Relaxed surfaces of Zr3GaC2 (P63/mmc)

Miller indices refer to the conventional cell with roughly a = 3.3 Å, c = 19.6 Å. A slab's termination, or an adsorbate's site, needn't be the most stable one. Unless it was free, the lattice is the bulk crystal's, which may come from another functional.

A (0001) slab with N added as an adsorbate (12 C, 6 Ga, 1 N and 18 Zr atoms), relaxed in RPBE with the first 27 atoms held:
37
Lattice="0 5.8242 0 -5.0439 2.9121 0 0 0 32.402" pbc="T T F"
Ga 0 0 6.302
Ga -1.681 2.912 6.302
Ga -3.363 5.824 6.302
Zr -3.363 1.941 8.571
Zr 0 1.941 8.571
Zr -1.681 4.853 8.571
C -1.681 0.971 9.761
C -3.363 3.883 9.761
C 0 3.883 9.761
Zr 0 0 11.183
Zr -1.681 2.912 11.183
Zr -3.363 5.824 11.183
C -3.363 1.941 12.605
C 0 1.941 12.605
C -1.681 4.853 12.605
Zr -1.681 0.971 13.785
Zr -3.363 3.883 13.785
Zr 0 3.883 13.785
Ga 0 0 16.117
Ga -1.681 2.912 16.117
Ga -3.363 5.824 16.117
Zr -1.681 0.971 18.448
Zr -3.363 3.883 18.448
Zr 0 3.883 18.448
C -3.363 1.941 19.628
C 0 1.941 19.628
C -1.681 4.853 19.628
Zr 0 0 20.998
Zr -1.681 2.912 21.057
Zr -3.363 5.824 21.057
C -1.652 0.954 22.47
C -3.391 3.866 22.47
C 0 3.916 22.47
Zr 0 1.792 23.686
Zr -3.492 2.016 23.686
Zr -1.552 4.928 23.686
N 0 0 24.788

A (10-10) slab (16 C, 8 Ga and 24 Zr atoms), relaxed in r2SCAN:
48
Lattice="3.3447 0 0 0 19.4848 0 0 0 29.4832" pbc="T T F"
Ga 0 4.871 8.069
Zr 1.672 2.563 8.575
Zr 1.672 7.179 8.575
C 0 1.44 9.481
C 0 8.302 9.481
Ga 1.672 4.871 10.296
Zr 1.672 0.102 10.548
Zr 1.672 9.641 10.548
Zr 0 2.721 11.427
Zr 0 7.021 11.427
C 0 11.08 11.359
C 0 18.147 11.359
Zr 1.672 12.274 12.278
Zr 1.672 16.953 12.278
C 1.672 1.466 12.35
C 1.672 8.277 12.35
Zr 0 0.042 13.326
Zr 0 9.7 13.326
Ga 0 14.614 13.317
Ga 0 4.871 13.633
C 1.672 11.128 14.216
C 1.672 18.099 14.216
Zr 1.672 2.591 14.332
Zr 1.672 7.152 14.332
Zr 0 12.333 15.151
Zr 0 16.894 15.151
C 0 1.386 15.267
C 0 8.357 15.267
Ga 1.672 14.614 15.85
Ga 1.672 4.871 16.166
Zr 1.672 9.785 16.157
Zr 1.672 19.443 16.157
C 0 11.208 17.133
C 0 18.019 17.133
Zr 0 2.532 17.205
Zr 0 7.21 17.205
C 1.672 1.338 18.124
C 1.672 8.405 18.124
Zr 1.672 12.464 18.057
Zr 1.672 16.763 18.057
Zr 0 9.844 18.935
Zr 0 19.383 18.935
Ga 0 14.614 19.187
C 1.672 11.182 20.002
C 1.672 18.045 20.002
Zr 0 12.305 20.908
Zr 0 16.922 20.908
Ga 1.672 14.614 21.415

A (0001) slab (4 C, 2 Ga and 6 Zr atoms), relaxed in r2SCAN with the first 5 atoms held:
12
Lattice="3.3447 0 0 -1.6724 2.8966 0 0 0 32.2107" pbc="T T F"
Zr 0 0 12.371
C 0 1.931 13.786
Zr 1.672 0.966 14.968
Ga 0 0 17.242
Zr 1.672 0.966 19.516
Ga 0 0 7.577
Zr 0 1.931 9.771
C 1.672 0.966 10.974
C 0 1.931 20.692
Zr 0 0 22.098
C 1.672 0.966 23.543
Zr 0 1.931 24.666

A (10-12) slab (16 C, 8 Ga and 24 Zr atoms), relaxed in r2SCAN with the first 20 atoms held:
48
Lattice="3.3447 0 0 0 20.3278 0 0 0 28.5119" pbc="T T F"
Zr 1.672 0.563 11.757
C 0 19.482 12.345
Zr 1.672 10.452 12.682
Zr 0 7.687 12.868
Zr 1.672 17.851 12.868
Zr 1.672 4.923 13.053
C 0 16.22 13.39
Zr 1.672 14.811 13.979
C 1.672 8.768 14.196
Ga 1.672 2.193 14.256
C 0 5.781 14.316
Ga 0 12.357 14.256
Zr 0 20.065 14.533
C 1.672 18.657 15.122
Zr 0 9.626 15.459
Zr 1.672 6.862 15.644
Zr 0 17.026 15.644
Zr 0 4.097 15.83
C 1.672 15.395 16.167
Zr 0 13.986 16.755
Zr 1.672 6.48 7.765
C 0 7.453 8.715
Ga 1.672 3.715 8.874
Zr 0 1.323 9.032
C 1.672 20.282 9.537
Zr 1.672 8.446 10.211
Zr 0 18.678 10.205
Zr 0 5.711 10.309
C 1.672 17.062 10.622
Zr 0 15.673 11.193
Ga 0 3.039 11.356
C 0 9.518 11.433
C 1.672 6.638 11.565
Ga 1.672 13.18 11.73
Ga 0 1.369 16.782
C 0 7.911 16.947
C 1.672 5.031 17.078
Ga 1.672 11.51 17.156
Zr 1.672 19.204 17.319
C 0 17.815 17.89
Zr 1.672 8.838 18.203
Zr 0 6.103 18.301
Zr 1.672 16.198 18.307
C 0 14.595 18.974
Zr 1.672 13.226 19.48
Ga 0 10.834 19.638
C 1.672 7.096 19.797
Zr 0 8.069 20.747

A (10-18) slab (24 C, 12 Ga and 36 Zr atoms), relaxed in r2SCAN with the first 26 atoms held:
72
Lattice="3.3447 0 0 0 30.2762 0 0 0 25.811" pbc="T T F"
Zr 1.672 13.472 10.854
Zr 0 4.956 11.228
C 1.672 6.456 11.512
Zr 0 27.871 11.476
C 0 25.632 11.813
Ga 0 0.537 11.973
Zr 0 8.106 11.973
Ga 0 15.675 11.973
Zr 0 23.244 11.973
C 0 20.855 12.133
C 1.672 9.755 12.435
Zr 0 18.616 12.471
Zr 0 11.255 12.718
Zr 1.672 2.739 13.093
Zr 1.672 25.654 13.34
C 0 4.239 13.376
C 1.672 23.415 13.678
Zr 1.672 5.889 13.838
Ga 1.672 13.458 13.838
Zr 1.672 21.027 13.838
Ga 1.672 28.596 13.838
C 1.672 18.638 13.998
C 0 7.538 14.299
Zr 1.672 16.399 14.335
Zr 1.672 9.038 14.583
Zr 0 0.522 14.957
Zr 0 9.434 7.551
Zr 0 1.784 7.709
C 1.672 10.853 7.805
C 0 30.043 8.19
Zr 0 12.48 8.342
Ga 0 4.613 8.366
Zr 0 27.598 8.395
C 1.672 14.154 8.617
C 0 25.331 8.568
Zr 0 23.245 8.733
Zr 0 15.59 8.959
Ga 0 18.751 9.062
Zr 1.672 7.132 9.366
C 0 8.642 9.623
Zr 1.672 30.087 9.582
C 1.672 27.808 9.862
Ga 1.672 2.778 10.02
Zr 1.672 10.3 10.144
Zr 1.672 25.478 10.11
C 1.672 23.07 10.182
C 0 11.957 10.538
Ga 1.672 17.334 10.509
Zr 1.672 20.817 10.597
Zr 0 23.453 15.214
C 1.672 2.037 15.273
Ga 0 26.936 15.302
C 0 21.2 15.629
Zr 0 3.694 15.666
Zr 0 18.793 15.701
Ga 0 11.216 15.791
C 0 16.463 15.949
C 1.672 5.352 16.188
Zr 0 14.184 16.229
Zr 0 6.862 16.445
Ga 1.672 25.52 16.749
Zr 1.672 28.681 16.852
Zr 1.672 21.026 17.078
C 1.672 18.939 17.243
C 0 30.116 17.194
Ga 1.672 9.381 17.445
Zr 1.672 16.672 17.416
Zr 1.672 1.514 17.469
C 1.672 14.228 17.621
C 0 3.141 18.006
Zr 1.672 12.21 18.102
Zr 1.672 4.56 18.26

A (20-21) slab (32 C, 16 Ga and 48 Zr atoms), relaxed in r2SCAN with the first 60 atoms held:
96
Lattice="3.3447 0 0 1.6724 39.077 0 0 0 30.4784" pbc="T T F"
C 3.345 10.84 11.818
Ga 1.672 24.074 11.833
Zr 3.345 36.129 11.761
C 1.672 1.053 12.058
Zr 1.672 28.932 12.194
C 3.345 17.734 12.33
C 1.672 7.947 12.571
Zr 3.345 21.735 12.627
Ga 1.672 33.79 12.555
Zr 1.672 11.948 12.868
Zr 1.672 38.648 12.916
Zr 3.345 26.27 12.964
Zr 1.672 16.483 13.205
Ga 3.345 4.428 13.277
C 3.345 30.271 13.262
C 1.672 20.484 13.503
Zr 3.345 9.286 13.638
C 3.345 37.165 13.774
Ga 3.345 14.144 14
C 1.672 27.378 14.015
Zr 1.672 2.089 14.072
Zr 1.672 31.379 14.312
Zr 1.672 6.625 14.409
Zr 3.345 19.002 14.361
Zr 1.672 35.914 14.65
C 1.672 10.625 14.706
Ga 3.345 23.86 14.722
C 3.345 0.838 14.947
Zr 3.345 28.717 15.083
C 1.672 17.519 15.219
Ga 3.345 33.575 15.444
C 3.345 7.732 15.459
Zr 1.672 21.52 15.516
Zr 3.345 11.733 15.757
Zr 3.345 38.433 15.805
Zr 1.672 26.056 15.853
Zr 3.345 16.269 16.094
Ga 1.672 4.214 16.166
C 1.672 30.056 16.151
C 3.345 20.269 16.391
Zr 1.672 9.071 16.527
C 1.672 36.951 16.663
Ga 1.672 13.929 16.888
C 3.345 27.163 16.904
Zr 3.345 1.874 16.96
Zr 1.672 18.787 17.249
Zr 3.345 31.164 17.201
Zr 3.345 6.41 17.297
Zr 3.345 35.7 17.538
C 3.345 10.411 17.595
Ga 1.672 23.645 17.61
C 1.672 0.623 17.836
Zr 1.672 28.503 17.971
C 3.345 17.305 18.107
C 1.672 7.518 18.348
Ga 1.672 33.36 18.333
Zr 3.345 21.305 18.405
Zr 1.672 11.518 18.645
Zr 3.345 25.841 18.742
Zr 1.672 38.218 18.694
Ga 3.345 4.804 8.21
Zr 1.672 2.448 8.409
Zr 1.673 7.109 8.752
C 3.345 1.204 9.163
C 3.345 8.225 9.68
Ga 3.345 24.218 9.652
Zr 1.672 21.866 9.848
Zr 1.672 26.509 10.173
Zr 3.345 38.878 10.157
Ga 1.672 4.644 10.39
C 3.345 20.619 10.593
Zr 1.672 9.472 10.875
C 1.672 37.39 10.909
C 3.345 27.666 11.078
Zr 3.345 2.351 11.193
Zr 3.345 6.792 11.519
Zr 1.672 19.211 11.594
Zr 1.673 16.003 18.972
C 3.345 29.801 19.021
Zr 3.345 8.869 19.294
C 1.672 20.044 19.263
C 3.345 36.765 19.603
Ga 3.345 13.696 19.746
C 1.673 26.958 19.78
Zr 3.345 18.554 20.007
Zr 1.673 30.981 20.037
Zr 1.673 35.494 20.352
C 1.672 10.113 20.494
Zr 3.345 28.322 20.729
C 1.672 17.146 21.004
Ga 3.345 33.215 21.011
Zr 3.345 11.237 21.413
Zr 3.345 15.896 21.747
Ga 1.672 13.542 21.923
C 1.672 29.605 21.964
Zr 3.345 30.759 22.693

A (10-17) slab (24 C, 12 Ga and 36 Zr atoms), relaxed in r2SCAN with the first 26 atoms held:
72
Lattice="3.3447 0 0 1.6724 28.121 0 0 0 26.7243" pbc="T T F"
Zr 3.345 2.573 11.196
C 3.345 0.201 11.514
Zr 1.672 12.397 11.665
Ga 1.672 23.142 11.698
C 3.345 13.913 11.849
Zr 1.672 26.11 11.999
Zr 1.672 15.589 12.2
Zr 1.672 5.069 12.4
C 3.345 17.266 12.551
Ga 1.672 8.037 12.701
Zr 1.672 18.781 12.734
C 1.672 2.857 12.885
Zr 1.672 0.485 13.203
C 3.345 26.233 13.521
Zr 3.345 10.309 13.672
Ga 3.345 21.053 13.705
C 1.672 11.824 13.856
Zr 3.345 24.021 14.007
Zr 3.345 13.501 14.207
Zr 3.345 2.98 14.407
C 1.672 15.177 14.558
Ga 3.345 5.948 14.708
Zr 3.345 16.693 14.741
C 3.345 0.769 14.892
Zr 1.672 26.517 15.21
C 1.672 24.144 15.528
Zr 1.672 16.641 7.706
C 3.345 4.176 7.786
C 3.345 18.075 7.866
Zr 3.345 2.214 8.024
Zr 1.672 19.73 8.301
Zr 1.672 9.121 8.376
C 3.345 21.415 8.47
Ga 1.672 26.021 8.572
Zr 1.672 22.87 8.705
Ga 1.672 11.973 8.815
Zr 1.672 4.757 9.017
C 1.672 7.208 9.065
C 1.672 2.243 9.476
Zr 3.345 14.463 9.667
C 1.672 15.986 9.823
Zr 1.672 0.016 10.016
Ga 3.345 24.717 10.121
Zr 3.345 17.67 10.236
Zr 3.345 7.196 10.415
C 1.672 19.353 10.525
Ga 3.345 10.205 10.597
Zr 3.345 20.891 10.752
C 3.345 4.978 10.918
Zr 1.672 8.203 15.652
Ga 1.672 18.935 15.847
C 3.345 9.74 15.886
Zr 1.672 21.896 16.037
Zr 1.672 11.42 16.172
Ga 1.672 4.374 16.276
Zr 1.672 0.925 16.417
C 3.345 13.105 16.586
Zr 1.672 14.629 16.738
C 3.345 26.829 16.979
Zr 3.345 24.431 17.18
Ga 3.345 17.132 17.594
C 3.345 22.133 17.622
Zr 3.345 6.219 17.702
Ga 3.345 3.076 17.829
C 1.672 7.675 17.936
Zr 3.345 9.359 18.107
Zr 3.345 19.955 18.125
Zr 1.672 26.772 18.443
C 1.672 11.018 18.542
Zr 3.345 12.449 18.701
C 1.672 24.692 18.724
Zr 1.672 22.584 19.112

A (10-11) slab (16 C, 8 Ga and 24 Zr atoms), relaxed in r2SCAN with the first 26 atoms held:
48
Lattice="3.3447 0 0 1.6724 19.6989 0 0 0 29.4689" pbc="T T F"
C 1.672 0.689 11.767
Ga 1.672 14.029 11.798
C 3.345 10.468 12.244
Zr 1.672 18.847 12.514
C 1.672 7.527 12.784
Ga 3.345 3.966 13.23
C 3.345 17.306 13.261
Zr 1.672 11.495 13.373
Zr 1.672 1.575 13.851
Zr 3.345 8.785 13.947
Zr 1.672 15.994 14.042
Zr 1.672 6.074 14.52
C 3.345 0.263 14.632
Ga 3.345 13.603 14.663
C 1.672 10.042 15.11
Zr 3.345 18.421 15.379
C 3.345 7.101 15.649
Ga 1.672 3.54 16.095
C 1.672 16.88 16.126
Zr 3.345 11.07 16.239
Zr 3.345 1.149 16.716
Zr 1.672 8.359 16.812
Zr 3.345 15.568 16.907
Zr 3.345 5.648 17.385
Ga 1.672 13.177 17.528
C 3.345 19.536 17.497
Zr 1.672 2.383 8.248
Ga 3.345 4.704 8.388
C 3.345 1.066 8.874
Zr 1.672 6.972 8.929
Zr 3.345 19.309 9.764
C 3.345 8.037 9.911
C 1.672 17.765 10.401
Ga 1.672 4.387 10.476
Zr 3.345 2.054 10.999
Zr 3.345 16.465 11.144
Zr 1.672 9.188 11.2
Zr 3.345 6.465 11.645
C 3.345 9.576 17.951
Zr 1.672 17.996 18.124
C 1.672 6.686 18.503
C 3.345 16.481 19.01
Zr 1.672 10.681 19.053
Zr 3.345 7.98 19.549
Zr 1.672 15.189 19.688
Ga 3.345 12.85 20.172
C 1.672 9.171 20.875
Zr 3.345 10.273 21.681

A (10-16) slab (20 C, 10 Ga and 30 Zr atoms), relaxed in r2SCAN:
60
Lattice="3.3447 0 0 0 26.1097 0 0 0 25.8083" pbc="T T F"
Zr 0 5.962 7.668
C 1.672 11.038 7.968
Ga 0 2.423 8.368
Zr 1.672 9.001 8.421
Zr 0 19.211 8.371
C 1.672 20.642 8.454
Zr 0 22.326 8.816
C 1.672 6.563 8.914
C 1.672 24.008 8.903
Zr 0 25.473 9.019
Zr 0 11.669 9.061
Ga 0 14.609 9.766
Zr 1.672 4.434 9.853
C 0 9.441 9.951
Ga 1.672 1.322 10.253
Zr 1.672 17.126 10.432
C 0 18.673 10.514
Zr 0 7.124 10.602
Zr 1.672 20.369 10.842
C 0 22.065 11.038
Zr 1.672 23.625 11.208
C 0 4.826 11.316
Zr 1.672 9.807 11.462
Ga 1.672 12.857 11.485
Zr 0 2.72 12.13
Ga 0 25.901 12.053
C 1.672 7.639 12.19
Zr 0 15.16 12.557
C 1.672 16.713 12.615
Zr 1.672 5.342 12.904
Zr 0 18.397 12.904
C 1.672 20.081 13.193
Zr 0 21.634 13.252
C 1.672 3.045 13.618
Zr 0 7.965 13.678
Ga 0 10.894 13.756
Zr 1.672 0.878 14.346
Ga 1.672 23.938 14.323
C 0 5.858 14.493
Zr 1.672 13.169 14.6
C 0 14.729 14.77
Zr 1.672 16.426 14.967
Zr 0 3.56 15.207
C 0 18.122 15.294
Zr 1.672 19.668 15.377
Ga 1.672 9.363 15.556
C 0 1.243 15.858
Zr 1.672 6.25 15.956
Ga 0 22.185 16.042
Zr 0 25.125 16.748
Zr 0 11.321 16.789
C 1.672 4.122 16.895
C 1.672 12.786 16.905
Zr 0 14.469 16.992
Zr 1.672 1.684 17.388
Ga 0 8.261 17.44
C 1.672 16.152 17.354
Zr 0 17.583 17.438
C 1.672 25.756 17.841
Zr 0 4.723 18.14

A (10-16) slab (20 C, 10 Ga and 30 Zr atoms), relaxed in r2SCAN with the first 21 atoms held:
60
Lattice="3.3447 0 0 0 26.1097 0 0 0 25.2996" pbc="T T F"
Zr 1.672 5.995 11.169
Ga 1.672 8.977 11.242
Ga 0 22.032 11.242
Zr 0 25.015 11.315
C 1.672 3.827 11.823
Zr 0 11.317 12.035
C 1.672 12.842 12.102
Zr 1.672 1.486 12.323
Zr 0 14.541 12.323
C 1.672 16.239 12.544
Zr 0 17.764 12.61
C 1.672 25.255 12.822
Zr 0 4.067 13.331
Ga 0 7.049 13.404
Ga 1.672 20.104 13.404
Zr 1.672 23.087 13.476
C 0 1.899 13.985
Zr 1.672 9.389 14.197
C 0 10.914 14.263
Zr 1.672 12.613 14.484
Zr 0 25.668 14.484
C 1.672 7.211 7.604
Zr 0 15.235 7.764
C 1.672 16.678 7.814
Zr 1.672 5.177 8.14
Zr 0 18.36 8.137
C 1.672 20.055 8.219
Zr 0 21.516 8.359
C 1.672 2.907 8.71
Zr 0 7.846 8.71
Zr 1.672 0.869 9.159
Ga 1.672 23.728 9.249
Ga 0 10.714 9.274
C 0 5.656 9.6
Zr 1.672 13.227 9.893
C 0 14.755 9.925
Zr 0 3.366 10.146
Zr 1.672 16.459 10.202
C 0 18.143 10.375
Zr 1.672 19.693 10.504
C 0 1.056 10.625
C 0 14.299 14.709
Zr 1.672 15.828 14.746
C 0 23.308 15.02
Ga 1.672 5.654 15.051
Zr 1.672 2.172 15.488
Zr 0 21.103 15.609
Ga 0 18.116 15.682
C 1.672 26.079 16.18
Zr 0 7.58 16.39
C 1.672 9.037 16.514
Zr 0 10.759 16.548
Zr 1.672 23.643 16.607
Ga 0 4.448 16.705
C 1.672 12.417 16.864
Zr 0 13.91 16.918
C 1.672 21.34 16.986
Ga 1.672 16.551 17.535
Zr 0 0.118 17.559
Zr 1.672 19.442 17.804

A (10-14) slab (20 C, 10 Ga and 30 Zr atoms), relaxed in r2SCAN:
60
Lattice="3.3447 0 0 0 22.6695 0 0 0 26.8324" pbc="T T F"
C 1.672 8.733 7.57
Zr 0 3.89 8.009
Zr 1.672 21.468 8.314
Zr 1.672 6.798 8.383
C 0 20.009 8.443
Zr 0 9.53 8.536
Ga 0 1.12 8.552
Ga 0 12.52 8.64
C 0 16.618 8.605
Zr 1.672 18.285 8.639
Zr 1.672 15.128 8.787
C 1.672 4.502 9.279
C 0 7.504 9.824
Zr 1.672 2.563 10.512
Ga 1.672 11.143 10.643
Zr 0 20.011 10.74
Zr 0 5.339 10.847
C 1.672 18.48 10.896
C 1.672 15.098 11.037
Zr 0 16.801 11.001
Ga 1.672 22.391 11.11
Zr 1.672 8.117 11.24
Zr 0 13.595 11.249
C 0 3.158 11.911
C 1.672 6.114 12.353
Zr 0 1.189 13.073
Zr 1.672 18.521 13.191
Ga 0 9.534 13.348
Zr 1.672 3.932 13.416
Zr 1.672 15.267 13.416
C 0 16.983 13.354
C 0 13.551 13.478
Ga 0 21 13.484
Zr 1.672 12.012 13.642
Zr 0 6.675 13.759
C 1.672 1.75 14.479
C 0 4.706 14.921
Zr 0 16.939 15.584
Zr 1.672 22.417 15.592
Ga 1.672 8.142 15.722
Zr 0 13.733 15.831
C 1.672 15.436 15.795
C 1.672 12.054 15.936
Zr 0 2.525 15.986
Zr 0 10.523 16.092
Ga 1.672 19.391 16.189
Zr 1.672 5.301 16.32
C 0 0.36 17.009
C 1.672 3.363 17.553
Zr 1.672 15.406 18.045
Zr 1.672 12.249 18.193
C 0 13.916 18.227
Ga 0 18.014 18.192
Ga 0 6.744 18.281
Zr 0 21.004 18.297
Zr 1.672 1.066 18.449
C 0 10.525 18.389
Zr 1.672 9.066 18.519
Zr 0 3.975 18.823
C 1.672 21.801 19.262

A (10-15) slab (20 C, 10 Ga and 30 Zr atoms), relaxed in r2SCAN with the first 24 atoms held:
60
Lattice="3.3447 0 0 1.6724 24.278 0 0 0 26.3048" pbc="T T F"
Zr 3.345 0.907 11.056
Ga 1.672 6.544 11.637
Zr 1.672 3.567 11.831
C 1.672 22.898 11.762
C 1.672 10.471 12.15
Zr 3.345 8.945 12.219
Zr 3.345 12.182 12.218
Zr 3.345 15.418 12.218
C 1.672 13.893 12.287
Zr 1.672 20.796 12.606
C 1.672 1.466 12.675
Ga 1.672 17.819 12.8
Zr 3.345 23.457 13.381
Ga 3.345 4.816 13.962
C 3.345 21.17 14.087
Zr 3.345 1.839 14.155
Zr 1.672 7.217 14.544
C 3.345 8.743 14.474
Zr 1.672 10.454 14.543
Zr 1.672 13.69 14.543
C 3.345 12.165 14.612
Zr 3.345 19.068 14.931
C 1.672 24.016 15
Ga 3.345 16.091 15.124
C 1.672 13.963 7.536
Zr 3.345 12.517 7.609
Zr 3.345 15.669 7.71
C 1.672 17.38 7.665
Zr 3.345 18.854 7.671
Zr 1.672 24.087 8.036
C 1.672 4.647 8.22
Ga 1.672 21.187 8.203
Zr 1.672 2.637 8.802
Zr 3.345 5.31 9.284
C 1.672 0.277 9.365
Ga 3.345 8.2 9.496
C 3.345 12.214 9.808
Zr 1.672 10.69 9.908
Zr 1.672 13.932 9.932
C 3.345 15.633 9.955
Zr 1.672 17.18 9.966
C 3.345 3.158 10.327
Zr 3.345 22.487 10.304
Ga 3.345 19.58 10.471
Zr 1.672 21.752 15.701
Ga 1.672 3.336 16.107
Zr 1.672 0.176 16.425
C 1.672 19.499 16.443
Zr 3.345 5.575 16.849
C 1.672 7.021 16.842
Zr 3.345 8.771 16.755
C 1.672 10.425 16.923
Zr 3.345 11.926 16.857
Ga 1.672 14.478 17.218
C 3.345 22.378 17.379
Zr 1.672 17.364 17.483
Ga 3.345 2.077 17.841
Zr 3.345 20.032 17.97
C 3.345 18.022 18.549
Zr 1.672 22.922 18.647

A (10-15) slab (20 C, 10 Ga and 30 Zr atoms), relaxed in r2SCAN with the first 22 atoms held:
60
Lattice="3.3447 0 0 1.6724 24.278 0 0 0 26.0426" pbc="T T F"
Ga 1.672 21.275 10.987
Zr 1.672 2.635 11.568
Ga 3.345 8.272 12.15
C 1.672 0.348 12.274
Zr 3.345 5.295 12.343
Zr 1.672 10.673 12.731
C 3.345 12.199 12.662
Zr 1.672 13.91 12.731
Zr 1.672 17.146 12.73
C 3.345 15.621 12.8
Zr 3.345 22.524 13.119
C 3.345 3.194 13.187
Ga 3.345 19.547 13.312
Zr 3.345 0.907 13.893
Ga 1.672 6.544 14.474
C 1.672 22.898 14.599
Zr 1.672 3.567 14.668
C 1.672 10.471 14.986
Zr 3.345 8.945 15.056
Zr 3.345 12.182 15.055
C 1.672 13.893 15.124
Zr 3.345 15.418 15.055
Zr 3.345 8.626 7.699
Ga 3.345 11.515 7.711
C 1.672 3.621 7.935
C 3.345 15.63 8.033
Zr 1.672 14.136 8.106
C 3.345 19.024 8.133
Zr 1.672 20.479 8.137
Zr 1.672 17.295 8.206
Zr 1.672 1.694 8.52
C 3.345 6.867 8.699
Ga 3.345 22.724 8.928
Zr 3.345 4.389 9.049
Ga 1.672 10.072 9.705
C 3.345 2.07 9.944
Zr 1.672 7.054 10.03
C 1.672 13.93 10.343
Zr 3.345 12.413 10.438
Zr 3.345 15.628 10.435
Zr 3.345 18.878 10.437
C 1.672 17.322 10.465
Zr 1.672 24.246 10.808
C 1.672 4.963 10.898
Zr 1.672 20.77 15.479
C 1.672 1.476 15.562
Ga 1.672 17.814 15.788
Zr 3.345 23.476 16.184
Ga 3.345 5.029 16.61
Zr 3.345 1.762 16.989
C 3.345 21.277 17.008
Zr 1.672 7.317 17.334
C 3.345 8.779 17.347
Zr 1.672 10.511 17.27
C 3.345 12.179 17.44
Zr 1.672 13.675 17.368
C 1.672 23.99 17.663
Ga 3.345 16.331 17.778
Zr 3.345 19.212 17.861
Zr 1.672 21.989 18.394

A (11-28) slab (32 C, 16 Ga and 48 Zr atoms), relaxed in r2SCAN with the first 40 atoms held:
96
Lattice="5.7933 0 0 0 23.6359 0 0 0 25.8065" pbc="T T F"
Zr 2.897 5.191 10.835
Ga 2.897 11.1 10.835
Zr 2.897 17.009 10.835
Ga 2.897 22.918 10.835
Zr 3.862 8.279 10.927
Zr 1.931 20.097 10.927
C 3.862 3.079 11.413
C 1.931 14.897 11.413
C 4.828 6.358 11.636
C 0.966 18.176 11.636
Zr 4.828 1.157 12.122
Zr 0.966 12.975 12.122
Zr 0 4.245 12.214
Ga 0 10.154 12.214
Zr 0 16.063 12.214
Ga 0 21.972 12.214
Zr 0.966 7.332 12.305
Zr 4.828 19.15 12.305
C 0.966 2.132 12.792
C 4.828 13.95 12.792
C 1.931 5.411 13.015
C 3.862 17.229 13.015
Zr 1.931 0.21 13.501
Zr 3.862 12.028 13.501
Zr 2.897 3.298 13.593
Ga 2.897 9.207 13.593
Zr 2.897 15.116 13.593
Ga 2.897 21.025 13.593
Zr 3.862 6.386 13.684
Zr 1.931 18.204 13.684
C 3.862 1.185 14.17
C 1.931 13.003 14.17
C 4.828 4.464 14.393
C 0.966 16.282 14.393
Zr 0.966 11.082 14.88
Zr 4.828 22.9 14.88
Zr 0 2.352 14.971
Ga 0 8.26 14.971
Zr 0 14.169 14.971
Ga 0 20.078 14.971
C 2.171 8.993 7.63
C 3.622 20.811 7.63
Zr 2.076 3.908 8.101
Zr 3.817 10.072 8.125
Zr 3.717 15.726 8.101
Zr 1.976 21.89 8.125
Zr 2.944 7.072 8.168
Zr 2.849 18.889 8.168
Ga 3.512 0.671 8.676
C 3.841 4.916 8.663
Ga 2.281 12.489 8.676
C 1.953 16.734 8.663
C 4.752 8.189 8.884
C 1.041 20.007 8.884
Zr 4.843 3.033 9.435
Zr 0.959 9.206 9.375
Zr 0.95 14.851 9.435
Zr 4.834 21.024 9.375
Zr 5.743 6.116 9.482
Zr 0.05 17.934 9.482
Ga 0.154 0.104 9.637
Ga 5.639 11.922 9.637
C 0.992 4.011 9.979
C 4.801 15.829 9.979
C 1.924 7.289 10.198
C 3.869 19.107 10.198
Zr 1.939 2.095 10.768
Zr 3.855 13.913 10.768
Zr 0.958 5.448 15.039
Zr 4.835 17.266 15.039
C 0.973 0.254 15.609
C 4.821 12.072 15.609
C 1.905 3.532 15.828
C 3.888 15.35 15.828
Ga 2.743 7.439 16.17
Ga 3.051 19.257 16.17
Zr 2.947 1.427 16.325
Zr 2.846 13.245 16.325
Zr 3.847 4.51 16.372
Zr 3.856 10.155 16.431
Zr 1.947 16.328 16.372
Zr 1.937 21.973 16.431
C 1.855 11.172 16.922
C 3.938 22.99 16.922
C 4.849 2.627 17.143
Ga 5.178 6.872 17.13
C 0.944 14.444 17.143
Ga 0.615 18.69 17.13
Zr 5.746 0.471 17.638
Zr 0.047 12.289 17.638
Zr 0.821 3.635 17.705
Zr 0.921 9.289 17.681
Zr 4.973 15.453 17.705
Zr 4.872 21.107 17.681
C 5.067 10.368 18.176
C 0.726 22.186 18.176
